Relaxed crystal structures

La2Co6Al27 (R-3m), relaxed in r2SCAN:
{"group": "R-3m", "cell": {"a": 13.513, "c": 11.605}, "sites": [["La", "6c", 0, 0, 0.3229], ["Co", "18f", 0.3338, 0, 0], ["Al", "9e", 0.5, 0, 0], ["Al", "18h", 0.1686, 0.8314, -0.0028], ["Al", "18g", 0.2136, 0, 0.5], ["Al", "36i", 0.2124, -0.0011, 0.163]]}

KCo2Al9 (P6/mmm), relaxed in PBEsol:
{"group": "P6/mmm", "cell": {"a": 7.944, "c": 3.82}, "sites": [["K", "1a", 0, 0, 0], ["Co", "2c", "1/3", "2/3", 0], ["Al", "3f", 0.5, 0, 0], ["Al", "6m", 0.2146, 0.4292, 0.5]]}

LaCo2Al9 (Cmc21), relaxed in r2SCAN:
{"group": "Cmc2_1", "cell": {"a": 8.951, "b": 10.036, "c": 8.905}, "sites": [["La", "4a", 0, 0.1158, 0.25], ["Co", "8b", 0.2373, 0.2596, 0.0005], ["Al", "8b", 0.2277, 0.3573, 0.2559], ["Al", "8b", 0.3526, 0.1212, 0.2541], ["Al", "8b", 0.2315, 0.007, 0.003], ["Al", "4a", 0, 0.1938, 0.5841], ["Al", "4a", 0, 0.1685, 0.8985], ["Al", "4a", 0, 0.3871, 0.0563]]}
